Relaxed point defects in BaTiO3 (Amm2)

Each is one defect in a periodic cell, named by the atoms that it adds and removes. Nearby atoms may have rearranged, and its site needn't be the most stable one. Unless it was free, the lattice is the bulk crystal's, which may come from another functional.

One interstitial Au atom (AuBa12O36Ti12, charge +3), loosely relaxed in r2SCAN:
61
Lattice="-7.9264 0 -5.7488 -3.9632 -8.5744 -2.8744 -3.9632 -2.8581 8.6232" pbc="T T T"
O -9.937 -7.167 -7.056
O -9.878 -4.279 -7.087
Ti -9.891 -8.56 -5.846
Ba -7.957 -5.712 -5.758
O -7.907 -8.505 -5.714
O -7.913 -2.864 -5.704
O -11.885 -8.698 -5.643
O -5.981 -1.337 -4.299
O -5.917 -7.105 -4.244
O -9.886 -4.382 -4.171
O -5.932 -4.316 -4.239
O -9.839 -7.171 -4.132
Ti -6.016 -5.704 -3.029
Ba -7.912 -8.569 -2.897
Ti -9.861 -5.701 -2.887
Ba -7.885 -2.851 -2.868
Ba -11.876 -8.599 -2.827
O -7.878 -5.727 -2.776
O -3.96 -5.708 -2.759
O -11.878 -5.766 -2.737
O -5.931 -4.306 -1.365
Au -3.944 -4.275 -1.367
O -5.9 -1.504 -1.353
O -13.862 -9.961 -1.348
O -5.915 -7.261 -1.286
O -9.868 -7.2 -1.307
O -9.882 -4.286 -1.342
O -9.902 -1.503 -1.348
O -1.967 -1.464 -1.336
Ti -13.759 -8.58 -0.127
Ti -5.962 -8.624 -0.057
Ti -9.945 -2.881 -0.11
Ti -9.842 -8.503 -0.025
Ba -11.906 -5.697 -0.017
Ba -7.866 -5.72 0.003
Ti -6.032 -2.707 0.036
Ti -1.853 -2.701 0.009
O -11.882 -8.586 0.051
O -7.919 -8.627 0.063
O -7.893 -2.871 0.062
O -3.934 -2.898 0.077
Ba -3.934 -6.189 0.461
O -9.886 -9.992 1.518
O -9.907 -7.13 1.474
O -5.897 -4.375 1.523
O -9.918 -4.315 1.495
O -1.976 -1.472 1.489
O -5.921 -1.45 1.472
O -5.977 -7.191 1.584
Ti -9.898 -5.695 2.707
O -7.938 -5.694 2.83
Ti -5.929 -5.708 2.802
Ba -7.911 -2.806 2.835
Ba -7.906 -8.554 2.884
Ba -3.948 -2.895 2.867
O -5.884 -4.177 4.343
O -5.972 -7.156 4.432
Ba -7.911 -5.302 5.319
Ti -5.892 -2.762 5.64
Ba -7.905 -11.38 5.757
O -3.945 -2.841 5.815

One interstitial Au atom (AuBa12O36Ti12, charge +1), loosely relaxed in r2SCAN:
61
Lattice="-7.9264 0 -5.7488 -3.9632 -8.5744 -2.8744 -3.9632 -2.8581 8.6232" pbc="T T T"
O -9.942 -7.205 -7.116
Ti -9.942 -8.561 -5.848
O -7.975 -8.589 -5.684
Ba -7.972 -5.724 -5.736
O -11.871 -8.557 -5.589
O -6.006 -7.191 -4.245
O -9.902 -7.122 -4.2
O -9.925 -4.475 -4.238
O -6.003 -1.403 -4.239
Ba -8 -8.57 -2.858
Ti -9.873 -5.792 -2.883
Ba -11.857 -8.621 -2.841
O -7.925 -5.714 -2.797
Ti -5.92 -5.811 -2.746
Ba -7.593 -2.944 -2.629
O -5.955 -9.179 -1.504
O -13.888 -10.018 -1.429
O -9.918 -7.186 -1.362
O -9.927 -4.259 -1.386
O -9.887 -10.018 -1.332
O -5.937 -6.886 -1.333
O -5.869 -4.253 -1.344
O -5.912 -1.48 -1.275
Ti -1.976 -2.944 -0.542
Ti -13.864 -8.611 -0.182
Ba -11.845 -5.734 -0.1
O -11.929 -8.608 0.007
Ti -9.897 -8.575 -0.036
Ti -9.88 -2.98 0.014
Ti -5.827 -2.872 0.02
O -3.91 -2.916 -0.042
O -7.996 -8.568 0.132
Ba -7.93 -5.725 0.054
Ba -3.946 -5.736 0.053
O -7.945 -2.882 0.057
Ti -5.929 -8.551 0.248
O -9.948 -4.269 1.418
O -5.971 -9.995 1.456
O -9.964 -7.141 1.465
O -5.979 -7.123 1.499
O -5.947 -4.318 1.509
O -10.016 -10.021 1.55
Au -1.995 -2.49 1.785
O -11.978 -5.743 2.708
Ti -9.941 -5.848 2.839
Ba -11.842 -2.869 2.849
Ba -7.976 -8.597 2.909
O -4.017 -5.756 2.941
O -8.006 -5.733 2.857
Ti -5.953 -5.686 2.88
Ba -7.977 -2.888 2.874
Ba -4.322 -2.927 3.161
O -5.983 -7.22 4.31
O -9.966 -7.099 4.253
O -6.058 -4.387 4.321
Ba -7.995 -5.731 5.628
O -7.956 -8.601 5.715
O -4.053 -2.861 5.793
Ti -6.025 -2.744 5.823
O -5.994 -7.258 7.056
O -6.01 -4.328 7.076

One interstitial Au atom (AuBa12O36Ti12, charge +2, atomic moments summing to 0.9 μB), loosely relaxed in r2SCAN:
61
Lattice="-7.9264 0 -5.7488 -3.9632 -8.5744 -2.8744 -3.9632 -2.8581 8.6232" pbc="T T T"
O -9.934 -7.155 -7.055
O -9.773 -4.259 -7.085
Ti -9.901 -8.558 -5.846
O -7.9 -8.505 -5.716
Ba -7.943 -5.712 -5.75
O -7.905 -2.848 -5.678
O -11.863 -8.686 -5.634
O -5.981 -1.328 -4.293
O -5.939 -7.117 -4.249
O -9.893 -4.381 -4.177
O -5.925 -4.318 -4.223
O -9.849 -7.173 -4.143
Ti -5.98 -5.712 -3.008
Ba -7.912 -8.577 -2.894
O -3.955 -5.794 -2.852
Ti -9.85 -5.708 -2.895
Ba -7.888 -2.861 -2.863
Ba -11.879 -8.615 -2.836
O -7.889 -5.743 -2.793
O -11.881 -5.766 -2.738
O -13.843 -9.963 -1.352
O -9.911 -10.001 -1.374
Au -3.936 -4.242 -1.368
O -5.889 -1.509 -1.352
O -9.874 -7.193 -1.314
O -5.909 -7.245 -1.288
O -9.881 -4.28 -1.341
O -6.026 -4.292 -1.348
O -9.9 -1.495 -1.347
O -1.968 -1.468 -1.338
Ti -13.8 -8.583 -0.115
Ti -9.879 -8.55 -0.069
Ti -5.973 -8.643 -0.078
Ti -9.929 -2.874 -0.1
Ba -15.831 -11.396 0.004
Ba -11.906 -5.704 -0.023
Ba -7.881 -5.731 0.006
Ti -6.001 -2.764 -0.005
Ti -1.889 -2.746 -0.027
O -11.878 -8.59 0.05
O -7.914 -8.624 0.058
O -7.895 -2.853 0.083
O -3.919 -2.773 0.19
Ba -3.941 -6.17 0.434
O -9.88 -9.99 1.521
O -9.919 -7.122 1.49
O -5.891 -4.367 1.518
O -9.919 -4.312 1.489
O -1.94 -1.454 1.504
O -5.978 -7.18 1.598
Ti -9.919 -5.703 2.706
O -7.932 -5.69 2.833
Ti -5.931 -5.71 2.797
Ba -7.918 -2.813 2.827
Ba -7.905 -8.549 2.878
Ba -3.946 -2.893 2.873
O -5.973 -7.158 4.436
O -5.884 -4.177 4.351
Ba -7.906 -5.313 5.32
Ti -5.898 -2.763 5.649
O -3.945 -2.838 5.819

One interstitial Au atom (AuBa12O36Ti12, charge +4, atomic moments summing to 0.8 μB), loosely relaxed in r2SCAN:
61
Lattice="-7.9264 0 -5.7488 -3.9632 -8.5744 -2.8744 -3.9632 -2.8581 8.6232" pbc="T T T"
O -9.944 -7.158 -7.053
O -9.879 -4.274 -7.085
Ti -9.881 -8.568 -5.848
O -7.906 -8.495 -5.719
Ba -7.953 -5.712 -5.746
O -7.908 -2.861 -5.71
O -11.892 -8.7 -5.647
O -5.984 -1.331 -4.299
O -5.912 -7.106 -4.245
O -9.884 -4.376 -4.174
O -5.929 -4.315 -4.245
O -9.845 -7.17 -4.13
Ti -6.018 -5.711 -3.029
Ba -7.907 -8.572 -2.894
Ti -9.867 -5.707 -2.889
Ba -7.876 -2.869 -2.862
Ba -11.883 -8.605 -2.813
O -7.88 -5.733 -2.777
O -11.879 -5.763 -2.732
O -3.962 -5.705 -2.749
O -5.924 -4.304 -1.368
Au -3.941 -4.274 -1.362
O -9.899 -1.496 -1.359
O -5.904 -1.493 -1.356
O -13.865 -9.956 -1.345
O -5.914 -7.263 -1.286
O -9.865 -7.203 -1.308
O -9.883 -4.284 -1.339
O -1.958 -1.46 -1.337
Ti -13.761 -8.587 -0.127
Ti -9.939 -2.896 -0.104
Ba -15.822 -11.382 0.007
Ti -5.971 -8.647 -0.044
Ti -9.862 -8.507 -0.022
Ba -11.91 -5.697 -0.02
Ba -7.861 -5.722 0.003
Ti -6.032 -2.711 0.045
Ti -1.845 -2.703 0.01
O -11.877 -8.582 0.057
O -7.914 -8.629 0.061
O -7.896 -2.863 0.057
O -3.93 -2.891 0.064
Ba -3.945 -6.191 0.475
O -9.877 -9.989 1.511
O -9.906 -7.129 1.472
O -5.9 -4.366 1.516
O -9.914 -4.31 1.483
O -5.922 -1.45 1.471
O -1.972 -1.474 1.49
O -5.983 -7.19 1.594
Ti -9.899 -5.7 2.703
O -7.937 -5.69 2.825
Ti -5.935 -5.712 2.799
Ba -7.92 -2.807 2.833
Ba -7.902 -8.552 2.889
Ba -3.949 -2.906 2.861
O -5.884 -4.17 4.347
O -5.977 -7.154 4.435
Ba -7.913 -5.288 5.309
Ti -5.895 -2.764 5.64
O -3.938 -2.834 5.805
